Relaxed structures from a DFT study of an adlayer of acac on Ru(10-15)

They can include metastable forms and reference structures, such as a clean host or a free molecule. Learned potentials proposed many of the starting structures, and made any amorphous part.

A slab (C25H35O10Ru80), relaxed in rev-vdW-DF2 with the first 40 atoms held:
150
Lattice="12.5651 0 0 -1.1695 10.7792 0 0 0 27.5" pbc="T T F"
Ru 6.883 0.747 6
Ru 6.591 3.442 6
Ru 6.299 6.136 6
Ru 6.006 8.831 6
Ru 0.308 0.034 6.134
Ru 0.016 2.728 6.134
Ru -0.276 5.423 6.134
Ru -0.569 8.118 6.134
Ru 4.544 1.856 6.803
Ru 4.252 4.551 6.803
Ru 3.96 7.246 6.803
Ru 3.667 9.941 6.803
Ru 10.535 1.143 6.937
Ru 10.242 3.838 6.937
Ru 9.95 6.533 6.937
Ru 9.657 9.227 6.937
Ru 2.498 0.271 7.607
Ru 2.205 2.966 7.607
Ru 1.913 5.661 7.607
Ru 1.621 8.355 7.607
Ru 8.196 2.252 7.741
Ru 7.903 4.947 7.741
Ru 7.611 7.642 7.741
Ru 7.318 10.337 7.741
Ru 0.159 1.381 8.41
Ru -0.134 4.075 8.41
Ru -0.426 6.77 8.41
Ru -0.718 9.465 8.41
Ru 6.149 0.667 8.544
Ru 5.857 3.362 8.544
Ru 5.564 6.057 8.544
Ru 5.272 8.752 8.544
Ru 10.385 2.49 9.214
Ru 10.092 5.185 9.214
Ru 9.8 7.88 9.214
Ru 9.508 10.574 9.214
Ru 3.81 1.777 9.348
Ru 3.518 4.471 9.348
Ru 3.225 7.166 9.348
Ru 2.933 9.861 9.348
Ru 8.329 0.896 10.013
Ru 8.043 3.594 10
Ru 7.753 6.284 10.004
Ru 7.471 8.987 10.006
Ru 1.776 0.192 10.128
Ru 1.486 2.901 10.148
Ru 0.887 8.279 10.127
Ru 1.186 5.583 10.154
Ru 6.011 2.015 10.783
Ru 5.724 4.699 10.788
Ru 5.425 7.393 10.785
Ru 5.117 10.084 10.776
Ru 11.982 1.331 10.936
Ru 11.68 3.997 10.909
Ru 11.392 6.722 10.93
Ru 11.095 9.399 10.958
Ru 3.943 0.42 11.636
Ru 3.671 3.106 11.624
Ru 3.334 5.798 11.645
Ru 3.037 8.507 11.614
Ru 9.647 2.413 11.665
Ru 9.34 5.102 11.698
Ru 9.024 7.791 11.703
Ru 8.79 10.501 11.662
Ru 1.578 1.523 12.319
Ru 0.965 6.925 12.327
Ru 1.259 4.222 12.435
Ru 0.681 9.642 12.367
Ru 7.475 0.76 12.501
Ru 7.319 3.508 12.506
Ru 6.983 6.186 12.454
Ru 6.708 8.873 12.472
Ru 12.173 0.048 13.143
Ru 11.474 5.373 13.099
Ru 11.805 2.654 13.156
Ru 11.156 8.065 13.184
Ru 5.245 1.892 13.277
Ru 4.968 4.619 13.255
Ru 4.702 7.218 13.27
Ru 4.363 9.901 13.281
H 8.277 9.765 13.721
H 9.567 1.655 13.913
H 3.055 2.404 14.1
H 0.959 7.264 14.299
O 8.147 3.668 14.447
O 1.097 9.803 14.45
O 7.767 0.677 14.556
C 10.123 2.351 14.565
O 1.594 4.422 14.562
C 7.936 9.542 14.767
C 0.078 7.721 14.862
O 9.808 8.078 14.901
O 11.473 0.4 14.971
C 11.332 1.752 15.107
C 9.211 3.348 15.065
O 11.68 5.599 15.147
C 3.041 2.673 15.173
C 5.644 7.153 15.193
C 4.449 8.023 15.244
C 0.407 9.077 15.242
O 4.586 9.368 15.215
O 5.089 1.596 15.325
O 5.269 4.796 15.333
H 6.574 7.722 15.302
C 7.138 10.578 15.312
C 8.818 8.67 15.447
C 2.245 3.782 15.466
H 2.936 6.533 15.672
C -0.511 6.685 15.691
C 4.073 2.091 15.933
C 5.665 5.863 15.876
H 2.425 8.238 15.851
C 3.244 7.533 16.005
H 0.596 1.957 16.167
C 12.127 2.32 16.247
H 12.136 3.417 16.229
H 9.355 5.089 16.282
C 9.328 3.997 16.42
C 0.021 9.722 16.543
H 0.39 10.754 16.529
H 11.49 9.746 16.643
C 8.084 0.072 16.778
H 7.512 1.005 16.857
C 2.153 4.349 16.866
H 1.481 5.212 16.865
C 8.667 8.365 16.924
H 8.417 3.747 16.987
H 10.207 3.682 16.987
H 9.065 7.36 17.117
H 3.465 7.498 17.09
H 11.717 1.969 17.216
H 3.143 4.667 17.226
C -0.646 6.764 17.185
H 6.319 10.048 17.236
H 9.036 0.164 17.323
C 6.171 5.771 17.288
H 7.237 6.041 17.321
H 7.632 8.423 17.276
C 4.119 1.985 17.434
H 0.45 9.189 17.404
H 11.244 7.578 17.477
H 9.263 9.084 17.511
H 1.765 3.601 17.573
H 11.524 5.814 17.566
H 4.736 1.114 17.695
H 6.054 4.75 17.671
H 0.328 6.97 17.657
H 3.122 1.878 17.88
H 4.594 2.88 17.869
H 5.639 6.485 17.938

A slab (C25H35O10Ru80), relaxed in rev-vdW-DF2 with the first 40 atoms held:
150
Lattice="12.5651 0 0 -1.1695 10.7792 0 0 0 27.5" pbc="T T F"
Ru 6.883 0.747 6
Ru 6.591 3.442 6
Ru 6.299 6.136 6
Ru 6.006 8.831 6
Ru 0.308 0.034 6.134
Ru 0.016 2.728 6.134
Ru -0.276 5.423 6.134
Ru -0.569 8.118 6.134
Ru 4.544 1.856 6.803
Ru 4.252 4.551 6.803
Ru 3.96 7.246 6.803
Ru 3.667 9.941 6.803
Ru 10.535 1.143 6.937
Ru 10.242 3.838 6.937
Ru 9.95 6.533 6.937
Ru 9.657 9.227 6.937
Ru 2.498 0.271 7.607
Ru 2.205 2.966 7.607
Ru 1.913 5.661 7.607
Ru 1.621 8.355 7.607
Ru 8.196 2.252 7.741
Ru 7.903 4.947 7.741
Ru 7.611 7.642 7.741
Ru 7.318 10.337 7.741
Ru 0.159 1.381 8.41
Ru -0.134 4.075 8.41
Ru -0.426 6.77 8.41
Ru -0.718 9.465 8.41
Ru 6.149 0.667 8.544
Ru 5.857 3.362 8.544
Ru 5.564 6.057 8.544
Ru 5.272 8.752 8.544
Ru 10.385 2.49 9.214
Ru 10.092 5.185 9.214
Ru 9.8 7.88 9.214
Ru 9.508 10.574 9.214
Ru 3.81 1.777 9.348
Ru 3.518 4.471 9.348
Ru 3.225 7.166 9.348
Ru 2.933 9.861 9.348
Ru 8.329 0.897 10.013
Ru 8.043 3.594 10
Ru 7.752 6.284 10.004
Ru 7.471 8.987 10.006
Ru 1.776 0.192 10.129
Ru 1.485 2.901 10.148
Ru 0.887 8.279 10.127
Ru 1.185 5.583 10.153
Ru 6.01 2.015 10.783
Ru 5.723 4.7 10.788
Ru 5.425 7.393 10.785
Ru 5.116 10.084 10.776
Ru 11.982 1.331 10.936
Ru 11.68 3.998 10.91
Ru 11.392 6.722 10.93
Ru 11.094 9.4 10.958
Ru 3.942 0.42 11.637
Ru 3.671 3.106 11.624
Ru 3.334 5.797 11.645
Ru 3.036 8.508 11.614
Ru 9.646 2.413 11.664
Ru 9.34 5.103 11.698
Ru 9.023 7.791 11.702
Ru 8.79 10.502 11.662
Ru 1.578 1.523 12.319
Ru 0.966 6.924 12.325
Ru 1.258 4.223 12.435
Ru 0.68 9.642 12.368
Ru 7.473 0.761 12.5
Ru 7.319 3.508 12.506
Ru 6.982 6.186 12.454
Ru 6.708 8.874 12.473
Ru 12.172 0.048 13.142
Ru 11.474 5.374 13.1
Ru 11.804 2.654 13.157
Ru 11.153 8.065 13.183
Ru 5.244 1.892 13.277
Ru 4.968 4.619 13.255
Ru 4.701 7.217 13.269
Ru 4.362 9.901 13.281
H 8.275 9.774 13.719
H 9.565 1.653 13.909
H 3.05 2.418 14.098
H 0.941 7.27 14.301
O 8.144 3.666 14.447
O 1.088 9.807 14.454
O 7.761 0.68 14.557
C 10.12 2.349 14.563
O 1.587 4.429 14.562
C 7.926 9.542 14.761
C 0.066 7.727 14.871
O 9.797 8.076 14.895
O 11.469 0.397 14.97
C 11.328 1.749 15.105
C 9.207 3.343 15.065
C 3.032 2.68 15.172
O 11.671 5.604 15.15
C 5.637 7.152 15.193
C 4.443 8.023 15.244
C 0.399 9.082 15.25
O 4.581 9.368 15.215
O 5.078 1.598 15.325
O 5.264 4.795 15.335
H 6.567 7.72 15.302
C 7.13 10.577 15.31
C 8.805 8.665 15.44
C 2.236 3.789 15.467
H 2.928 6.535 15.664
C -0.526 6.692 15.696
H 2.417 8.239 15.844
C 4.062 2.093 15.932
C 5.654 5.864 15.878
C 3.235 7.534 15.999
H 0.592 1.957 16.165
C 12.122 2.317 16.246
H 12.128 3.414 16.23
H 9.355 5.076 16.292
C 9.32 3.983 16.425
H 0.406 10.755 16.542
C 0.021 9.729 16.552
H 11.49 9.77 16.648
C 8.074 0.065 16.777
H 7.505 1 16.858
C 2.14 4.355 16.867
H 1.48 5.227 16.861
C 8.646 8.351 16.914
H 8.404 3.736 16.985
H 10.193 3.66 16.994
H 9.038 7.344 17.103
H 3.453 7.496 17.086
H 11.713 1.964 17.215
H 3.131 4.657 17.237
C -0.675 6.773 17.189
H 6.304 10.041 17.229
H 9.024 0.151 17.324
C 6.154 5.775 17.293
H 7.233 5.987 17.319
H 7.609 8.411 17.26
C 4.103 1.978 17.432
H 0.439 9.186 17.413
H 11.225 7.598 17.473
H 9.241 9.064 17.51
H 1.734 3.611 17.569
H 11.478 5.829 17.566
H 4.684 1.081 17.688
H 5.986 4.768 17.695
H 0.298 6.963 17.669
H 3.103 1.911 17.88
H 4.618 2.849 17.871
H 5.662 6.527 17.93

A slab (C25H35O10Ru80), relaxed in rev-vdW-DF2 with the first 40 atoms held:
150
Lattice="12.5651 0 0 -1.1695 10.7792 0 0 0 27.5" pbc="T T F"
Ru 6.883 0.747 6
Ru 6.591 3.442 6
Ru 6.299 6.136 6
Ru 6.006 8.831 6
Ru 0.308 0.034 6.134
Ru 0.016 2.728 6.134
Ru -0.276 5.423 6.134
Ru -0.569 8.118 6.134
Ru 4.544 1.856 6.803
Ru 4.252 4.551 6.803
Ru 3.96 7.246 6.803
Ru 3.667 9.941 6.803
Ru 10.535 1.143 6.937
Ru 10.242 3.838 6.937
Ru 9.95 6.533 6.937
Ru 9.657 9.227 6.937
Ru 2.498 0.271 7.607
Ru 2.205 2.966 7.607
Ru 1.913 5.661 7.607
Ru 1.621 8.355 7.607
Ru 8.196 2.252 7.741
Ru 7.903 4.947 7.741
Ru 7.611 7.642 7.741
Ru 7.318 10.337 7.741
Ru 0.159 1.381 8.41
Ru -0.134 4.075 8.41
Ru -0.426 6.77 8.41
Ru -0.718 9.465 8.41
Ru 6.149 0.667 8.544
Ru 5.857 3.362 8.544
Ru 5.564 6.057 8.544
Ru 5.272 8.752 8.544
Ru 10.385 2.49 9.214
Ru 10.092 5.185 9.214
Ru 9.8 7.88 9.214
Ru 9.508 10.574 9.214
Ru 3.81 1.777 9.348
Ru 3.518 4.471 9.348
Ru 3.225 7.166 9.348
Ru 2.933 9.861 9.348
Ru 8.337 0.91 10.019
Ru 8.055 3.591 10.011
Ru 7.752 6.294 10.004
Ru 7.465 8.994 10.01
Ru 1.771 0.198 10.128
Ru 1.191 5.569 10.131
Ru 0.898 8.275 10.143
Ru 1.473 2.884 10.157
Ru 5.997 2.015 10.811
Ru 5.711 4.696 10.779
Ru 5.405 7.419 10.791
Ru 5.138 10.112 10.785
Ru 11.983 1.305 10.942
Ru 11.683 3.996 10.935
Ru 11.402 6.693 10.923
Ru 11.101 9.379 10.919
Ru 3.935 0.436 11.621
Ru 3.627 3.115 11.621
Ru 3.361 5.823 11.623
Ru 3.046 8.514 11.609
Ru 9.64 2.405 11.724
Ru 9.367 5.103 11.674
Ru 9.072 7.806 11.677
Ru 8.753 10.49 11.716
Ru 1.254 4.22 12.336
Ru 0.712 9.607 12.313
Ru 1.553 1.498 12.388
Ru 1.014 6.886 12.379
Ru 7.522 0.819 12.489
Ru 7.311 3.555 12.514
Ru 6.899 6.212 12.472
Ru 6.703 8.901 12.508
Ru 11.445 5.385 13.12
Ru 11.345 8.059 13.075
Ru 10.881 10.659 13.113
Ru 11.799 2.641 13.152
Ru 5.253 1.95 13.319
Ru 4.952 4.646 13.256
Ru 4.632 7.334 13.283
Ru 4.4 10.066 13.261
H 8.391 6.45 13.639
H 2.594 8.453 14.186
O 1.959 0.922 14.411
H 3.105 3.122 14.366
O 1.494 6.26 14.396
O 8.021 3.997 14.476
H 10.007 7.914 14.488
O 7.306 8.664 14.521
C 7.672 6.33 14.572
C 3.728 2.369 14.881
C 3.143 7.829 14.929
O 11.515 2.612 15.08
O 10.724 10.361 15.143
C 2.955 1.204 15.159
O 5.158 4.224 15.209
C 7.948 5.053 15.18
O 11.182 5.672 15.16
C 2.437 6.609 15.185
C 7.503 7.605 15.21
C 10.858 8.016 15.248
C 5.001 2.878 15.337
O 4.42 9.746 15.308
H 9.422 1.184 15.412
C 11.298 6.778 15.8
C 3.989 8.625 15.77
C 10.858 9.32 15.862
H 6.947 2.523 16.13
H 1.678 10.089 16.15
C 11.022 2.28 16.24
H 2.091 4.794 16.241
H 5.891 1.117 16.261
C 5.915 2.212 16.326
C 2.706 5.698 16.348
C 3.086 0.357 16.392
C 9.853 1.548 16.351
H 3.765 5.399 16.363
C 8.227 4.853 16.645
C 7.586 7.85 16.694
H 8.658 3.853 16.775
H 4.071 0.427 16.861
H 7.316 8.895 16.896
H 0.332 2.954 16.982
H 8.919 5.606 17.04
H 8.614 7.675 17.047
H 2.329 0.717 17.111
C -0.586 6.669 17.14
H 7.286 4.914 17.216
H -0.045 5.718 17.179
C 4.295 8.344 17.212
H 2.463 6.193 17.3
H 6.936 7.167 17.256
H 0.114 7.499 17.308
C 10.96 9.582 17.34
H 5.651 2.516 17.359
C 11.893 2.757 17.381
H 4.66 7.319 17.362
O 8.254 0.259 17.472
C 9.154 1.12 17.539
H 10.435 10.525 17.542
H 5.037 9.066 17.575
H -0.551 9.71 17.638
H 11.504 3.699 17.799
H 3.372 8.446 17.808
H 10.525 8.781 17.95
H 11.242 6.686 17.961
H 11.964 2.03 18.198
C 9.442 1.718 18.914
H 9.684 2.788 18.884
H 10.286 1.197 19.395
H 8.554 1.556 19.537

A slab (C25H35O10Ru80), relaxed in rev-vdW-DF2 with the first 40 atoms held:
150
Lattice="12.5651 0 0 -1.1695 10.7792 0 0 0 27.5" pbc="T T F"
Ru 6.883 0.747 6
Ru 6.591 3.442 6
Ru 6.299 6.136 6
Ru 6.006 8.831 6
Ru 0.308 0.034 6.134
Ru 0.016 2.728 6.134
Ru -0.276 5.423 6.134
Ru -0.569 8.118 6.134
Ru 4.544 1.856 6.803
Ru 4.252 4.551 6.803
Ru 3.96 7.246 6.803
Ru 3.667 9.941 6.803
Ru 10.535 1.143 6.937
Ru 10.242 3.838 6.937
Ru 9.95 6.533 6.937
Ru 9.657 9.227 6.937
Ru 2.498 0.271 7.607
Ru 2.205 2.966 7.607
Ru 1.913 5.661 7.607
Ru 1.621 8.355 7.607
Ru 8.196 2.252 7.741
Ru 7.903 4.947 7.741
Ru 7.611 7.642 7.741
Ru 7.318 10.337 7.741
Ru 0.159 1.381 8.41
Ru -0.134 4.075 8.41
Ru -0.426 6.77 8.41
Ru -0.718 9.465 8.41
Ru 6.149 0.667 8.544
Ru 5.857 3.362 8.544
Ru 5.564 6.057 8.544
Ru 5.272 8.752 8.544
Ru 10.385 2.49 9.214
Ru 10.092 5.185 9.214
Ru 9.8 7.88 9.214
Ru 9.508 10.574 9.214
Ru 3.81 1.777 9.348
Ru 3.518 4.471 9.348
Ru 3.225 7.166 9.348
Ru 2.933 9.861 9.348
Ru 8.329 0.897 10.013
Ru 8.043 3.594 9.999
Ru 7.752 6.284 10.004
Ru 7.471 8.987 10.006
Ru 1.776 0.192 10.128
Ru 1.486 2.901 10.148
Ru 0.887 8.278 10.127
Ru 1.186 5.583 10.154
Ru 6.011 2.015 10.783
Ru 5.723 4.7 10.788
Ru 5.425 7.393 10.785
Ru 5.117 10.084 10.776
Ru 11.982 1.331 10.936
Ru 11.68 3.997 10.909
Ru 11.392 6.722 10.929
Ru 11.094 9.399 10.958
Ru 3.943 0.42 11.636
Ru 3.671 3.106 11.624
Ru 3.334 5.798 11.645
Ru 3.037 8.507 11.613
Ru 9.647 2.413 11.664
Ru 9.339 5.102 11.698
Ru 9.024 7.791 11.703
Ru 8.79 10.501 11.662
Ru 1.578 1.522 12.319
Ru 0.964 6.925 12.327
Ru 1.259 4.222 12.434
Ru 0.681 9.642 12.367
Ru 7.474 0.761 12.501
Ru 7.319 3.508 12.506
Ru 6.983 6.186 12.454
Ru 6.709 8.873 12.472
Ru 12.173 0.048 13.143
Ru 11.473 5.372 13.098
Ru 11.804 2.654 13.156
Ru 11.155 8.065 13.185
Ru 5.245 1.892 13.277
Ru 4.968 4.619 13.255
Ru 4.701 7.218 13.269
Ru 4.363 9.901 13.281
H 8.279 9.768 13.721
H 9.566 1.655 13.911
H 3.052 2.411 14.098
H 0.958 7.258 14.301
O 8.145 3.667 14.447
O 1.095 9.799 14.451
O 7.766 0.677 14.557
C 10.122 2.351 14.563
O 1.592 4.427 14.562
C 7.932 9.539 14.763
C 0.076 7.715 14.862
O 9.804 8.075 14.899
O 11.47 0.399 14.97
C 11.329 1.751 15.105
C 9.209 3.346 15.065
O 11.676 5.595 15.146
C 3.036 2.676 15.172
C 5.641 7.152 15.192
C 4.449 8.025 15.245
C 0.4 9.073 15.24
O 4.59 9.37 15.214
O 5.083 1.595 15.325
O 5.266 4.795 15.334
H 6.573 7.717 15.298
C 7.136 10.576 15.311
C 8.811 8.664 15.443
C 2.242 3.786 15.465
H 2.933 6.54 15.672
C -0.515 6.681 15.691
H 2.425 8.246 15.849
C 4.066 2.09 15.932
C 5.656 5.864 15.879
C 3.242 7.539 16.004
H 0.594 1.957 16.164
C 12.125 2.318 16.246
H 12.132 3.415 16.229
H 9.353 5.083 16.288
C 9.323 3.991 16.423
C 0.005 9.718 16.538
H 0.367 10.753 16.524
H 11.473 9.735 16.635
C 8.082 0.066 16.777
H 7.51 0.999 16.858
C 2.15 4.354 16.866
H 1.498 5.232 16.858
C 8.652 8.349 16.917
H 8.411 3.74 16.986
H 10.2 3.672 16.991
H 9.045 7.342 17.105
H 3.462 7.505 17.09
H 11.716 1.966 17.215
H 3.143 4.648 17.236
C -0.654 6.76 17.184
H 6.316 10.041 17.233
H 9.033 0.156 17.323
C 6.152 5.775 17.294
H 7.229 5.996 17.325
H 7.615 8.408 17.263
C 4.107 1.973 17.432
H 0.435 9.19 17.401
H 11.23 7.57 17.473
H 9.246 9.063 17.513
H 1.737 3.614 17.567
H 11.522 5.808 17.565
H 4.681 1.071 17.687
H 5.991 4.766 17.694
H 0.318 6.973 17.658
H 3.107 1.915 17.88
H 4.631 2.839 17.871
H 5.652 6.522 17.932

A slab (C30H42O12Ru80), relaxed in rev-vdW-DF2 with the first 40 atoms held:
164
Lattice="12.5651 0 0 -1.1695 10.7792 0 0 0 27.5" pbc="T T F"
Ru 6.883 0.747 6
Ru 6.591 3.442 6
Ru 6.299 6.136 6
Ru 6.006 8.831 6
Ru 0.308 0.034 6.134
Ru 0.016 2.728 6.134
Ru -0.276 5.423 6.134
Ru -0.569 8.118 6.134
Ru 4.544 1.856 6.803
Ru 4.252 4.551 6.803
Ru 3.96 7.246 6.803
Ru 3.667 9.941 6.803
Ru 10.535 1.143 6.937
Ru 10.242 3.838 6.937
Ru 9.95 6.533 6.937
Ru 9.657 9.227 6.937
Ru 2.498 0.271 7.607
Ru 2.205 2.966 7.607
Ru 1.913 5.661 7.607
Ru 1.621 8.355 7.607
Ru 8.196 2.252 7.741
Ru 7.903 4.947 7.741
Ru 7.611 7.642 7.741
Ru 7.318 10.337 7.741
Ru 0.159 1.381 8.41
Ru -0.134 4.075 8.41
Ru -0.426 6.77 8.41
Ru -0.718 9.465 8.41
Ru 6.149 0.667 8.544
Ru 5.857 3.362 8.544
Ru 5.564 6.057 8.544
Ru 5.272 8.752 8.544
Ru 10.385 2.49 9.214
Ru 10.092 5.185 9.214
Ru 9.8 7.88 9.214
Ru 9.508 10.574 9.214
Ru 3.81 1.777 9.348
Ru 3.518 4.471 9.348
Ru 3.225 7.166 9.348
Ru 2.933 9.861 9.348
Ru 8.348 0.905 10.032
Ru 8.043 3.598 10.007
Ru 7.751 6.296 9.999
Ru 7.471 9.002 10.027
Ru 1.775 0.193 10.123
Ru 1.476 2.878 10.141
Ru 1.192 5.571 10.125
Ru 0.895 8.272 10.142
Ru 5.99 2.023 10.824
Ru 5.711 4.7 10.775
Ru 5.401 7.41 10.788
Ru 5.129 10.1 10.779
Ru 11.686 3.989 10.927
Ru 11.405 6.689 10.914
Ru 11.105 9.383 10.923
Ru 11.975 1.306 10.959
Ru 3.937 0.452 11.638
Ru 3.634 3.123 11.613
Ru 3.338 5.824 11.62
Ru 3.051 8.511 11.602
Ru 9.651 2.441 11.68
Ru 9.363 5.105 11.671
Ru 9.066 7.798 11.682
Ru 8.706 10.503 11.795
Ru 1.25 4.203 12.325
Ru 0.719 9.614 12.313
Ru 1.563 1.507 12.389
Ru 1.002 6.88 12.383
Ru 7.499 0.8 12.501
Ru 7.277 3.58 12.503
Ru 6.896 6.202 12.466
Ru 6.66 8.857 12.5
Ru 11.867 2.678 13.148
Ru 11.462 5.376 13.117
Ru 11.308 8.018 13.06
Ru 4.923 4.673 13.246
Ru 4.342 10.026 13.242
Ru 11.019 10.656 13.165
Ru 5.28 1.968 13.341
Ru 4.602 7.319 13.272
H 8.327 6.409 13.749
H 8.413 1.732 13.939
O 8.973 10.627 13.92
H 3.055 3.41 14.133
H 2.669 8.445 14.081
O 2.149 1.061 14.351
O 7.9 3.939 14.508
O 1.396 6.357 14.462
C 7.563 6.26 14.622
H 10.237 8.068 14.559
O 7.08 8.57 14.587
C 8.221 0.888 14.702
C 9.415 0.164 14.94
O 11.111 2.546 14.976
C 3.53 2.854 14.969
C 3.082 7.897 14.969
O 11.095 5.606 15.139
C 2.982 1.569 15.175
O 6.143 1.823 15.248
C 7.729 4.969 15.231
O -1.031 10.284 15.224
C 2.242 6.796 15.301
C 7.24 7.491 15.26
C 11.157 7.953 15.281
O 4.388 9.789 15.324
O 4.851 4.712 15.37
C 7.192 1.212 15.638
H 0.755 3.588 15.608
C 3.819 8.758 15.834
C 4.262 3.685 15.863
C 11.171 6.648 15.879
C 11.559 9.191 15.874
C 11.461 2.787 16.213
H 9.048 9.445 16.212
H 1.805 10.474 16.165
C 8.8 10.514 16.259
H 10.903 0.289 16.422
C 3.292 0.722 16.377
H 0.846 2.004 16.39
C 0.357 2.989 16.443
H 4.364 0.742 16.597
H 1.743 5.16 16.575
C 2.269 6.116 16.641
H 9.47 2.617 16.711
C 7.728 4.721 16.713
C 7.049 7.646 16.747
H 7.774 3.647 16.905
H 3.298 5.955 16.978
H 6.78 8.683 16.961
C 7.213 0.899 17.112
H 6.241 6.989 17.099
H 8.147 10.709 17.107
C 10.454 2.755 17.157
H 6.811 5.111 17.168
H 8.586 5.198 17.208
H 2.743 1.088 17.261
H 7.955 7.377 17.31
C 3.871 8.645 17.335
C -0.525 9.313 17.301
H 6.239 10.612 17.277
H 0.59 3.464 17.401
C 4.348 3.499 17.35
C 11.188 6.366 17.36
H 1.768 6.743 17.396
H 6.228 1.125 17.535
H 10.909 5.314 17.507
H 0.328 8.648 17.506
H -0.226 10.349 17.488
H 5.079 2.715 17.591
H 7.968 1.477 17.672
H 4.243 7.671 17.676
H 4.51 9.434 17.745
H 3.382 3.206 17.785
H 4.695 4.428 17.821
H -0.376 6.515 17.793
H 2.859 8.767 17.756
H 10.496 7.015 17.916
H 11.239 9.043 18.006
C 10.448 2.751 18.592
H -0.093 2.117 19.121
O 9.363 2.629 19.201
H -0.38 3.86 19.303
C 11.722 2.866 19.418
H 11.46 2.722 20.473

A slab (C35H49O14Ru80), relaxed in rev-vdW-DF2 with the first 40 atoms held:
178
Lattice="12.5651 0 0 -1.1695 10.7792 0 0 0 27.5" pbc="T T F"
Ru 6.883 0.747 6
Ru 6.591 3.442 6
Ru 6.299 6.136 6
Ru 6.006 8.831 6
Ru 0.308 0.034 6.134
Ru 0.016 2.728 6.134
Ru -0.276 5.423 6.134
Ru -0.569 8.118 6.134
Ru 4.544 1.856 6.803
Ru 4.252 4.551 6.803
Ru 3.96 7.246 6.803
Ru 3.667 9.941 6.803
Ru 10.535 1.143 6.937
Ru 10.242 3.838 6.937
Ru 9.95 6.533 6.937
Ru 9.657 9.227 6.937
Ru 2.498 0.271 7.607
Ru 2.205 2.966 7.607
Ru 1.913 5.661 7.607
Ru 1.621 8.355 7.607
Ru 8.196 2.252 7.741
Ru 7.903 4.947 7.741
Ru 7.611 7.642 7.741
Ru 7.318 10.337 7.741
Ru 0.159 1.381 8.41
Ru -0.134 4.075 8.41
Ru -0.426 6.77 8.41
Ru -0.718 9.465 8.41
Ru 6.149 0.667 8.544
Ru 5.857 3.362 8.544
Ru 5.564 6.057 8.544
Ru 5.272 8.752 8.544
Ru 10.385 2.49 9.214
Ru 10.092 5.185 9.214
Ru 9.8 7.88 9.214
Ru 9.508 10.574 9.214
Ru 3.81 1.777 9.348
Ru 3.518 4.471 9.348
Ru 3.225 7.166 9.348
Ru 2.933 9.861 9.348
Ru 8.319 0.907 10.002
Ru 8.023 3.611 10.013
Ru 7.759 6.295 10.013
Ru 7.47 8.989 10.009
Ru 1.774 0.201 10.125
Ru 0.903 8.26 10.113
Ru 1.482 2.894 10.172
Ru 1.179 5.563 10.152
Ru 5.986 2.023 10.784
Ru 5.708 4.713 10.798
Ru 5.437 7.398 10.77
Ru 5.133 10.111 10.783
Ru 11.702 3.99 10.93
Ru 11.397 6.679 10.936
Ru 11.081 9.392 10.915
Ru 11.985 1.296 10.95
Ru 3.963 0.434 11.61
Ru 3.656 3.121 11.644
Ru 3.335 5.829 11.622
Ru 3.082 8.509 11.591
Ru 9.576 2.429 11.7
Ru 9.343 5.095 11.702
Ru 9.036 7.789 11.716
Ru 8.73 10.506 11.731
Ru 0.657 9.594 12.294
Ru 1.62 1.467 12.378
Ru 0.976 6.96 12.353
Ru 7.557 0.85 12.524
Ru 7.206 3.508 12.477
Ru 1.27 4.231 12.456
Ru 6.969 6.189 12.523
Ru 6.66 8.911 12.491
Ru 11.681 2.596 13.091
Ru 11.532 5.335 13.113
Ru 11.14 8.057 13.092
Ru 4.667 7.351 13.218
Ru 11.029 10.644 13.156
Ru 5.212 1.958 13.328
Ru 4.868 4.698 13.302
Ru 4.374 9.988 13.272
H 2.19 9.537 13.588
H 8.872 10.519 13.555
C 9.255 0.557 13.941
H 9.58 6.175 14.008
O 2.368 1.182 14.354
C 10.199 1.667 14.38
O 1.316 7.266 14.373
C 1.332 9.609 14.382
O 1.857 4.455 14.452
O 7.163 9.232 14.517
O 11.458 1.189 14.64
O 7.167 6.14 14.628
H 3.456 7.287 14.719
H 9.097 3.437 14.911
O 10.94 9.302 14.922
C 7.44 10.424 14.89
C 2.575 0.122 15.023
C 1.175 8.354 15.041
H 7.426 2.085 15.069
C 9.442 6.016 15.094
H 0.716 2.359 15.201
H 6.895 3.767 15.169
O 11.696 5.58 15.158
O 4.853 2.122 15.338
C 9.882 2.796 15.312
O 4.419 9.712 15.316
H 10.787 3.408 15.399
O 4.685 5.024 15.356
C 4.359 7.357 15.414
C 8.11 5.977 15.484
C 1.507 4.258 15.699
C 7.036 2.844 15.763
C 10.606 5.784 15.823
C 4.476 8.651 16.034
C 0.799 3.006 16.071
C 4.586 6.077 16.066
H 8.994 8.175 16.143
H 0.546 0.424 16.177
C 10.56 9.564 16.176
C 5.709 2.421 16.268
H 9.628 2.456 16.331
H 2.274 6.11 16.252
C 7.149 10.753 16.318
H 4.151 0.186 16.369
C 3.056 0.283 16.415
H 7.325 0.438 16.399
H -0.204 3.224 16.458
H 0.228 7.223 16.521
C 0.811 8.145 16.472
H 7.743 3.037 16.569
C 1.818 5.213 16.654
H 9.06 0.652 16.756
H 2.845 1.281 16.797
C 9.565 8.842 16.787
H 1.35 2.494 16.868
H 6.75 5.172 16.901
C 7.699 5.702 16.895
H 0.242 8.969 16.892
H 7.122 9.821 16.89
C 11.242 10.723 16.856
H 1.695 7.977 17.11
H 1.529 10.292 17.101
H 11.678 0.703 17.163
C 10.737 5.726 17.316
H 8.434 5.089 17.424
H 7.597 6.655 17.443
C 4.674 5.909 17.547
C 4.644 8.897 17.506
H 11.773 5.938 17.599
C 5.577 2.359 17.656
H 10.508 4.708 17.677
H 4.576 9.976 17.695
H 4.806 4.846 17.78
H 10.068 6.426 17.826
H -0.785 10.413 17.761
H 5.626 8.549 17.863
H 3.746 6.27 18.022
H 5.495 6.491 17.98
C 1.532 5.295 18.063
H 3.874 8.369 18.087
H 6.536 2.477 18.169
C 9.095 8.916 18.156
O 3.271 2.49 18.261
H -0.041 3.789 18.394
O 7.981 8.429 18.446
C 4.463 2.331 18.569
O 1.888 6.334 18.682
C 0.834 4.23 18.885
H 1.545 3.414 19.085
H 10.957 9.199 19.266
C 9.904 9.515 19.29
H 9.887 10.615 19.252
H 0.532 4.689 19.834
C 4.83 2.201 20.041
H 5.685 1.53 20.203
H 9.445 9.196 20.233
H 5.106 3.194 20.434
H 3.959 1.846 20.604
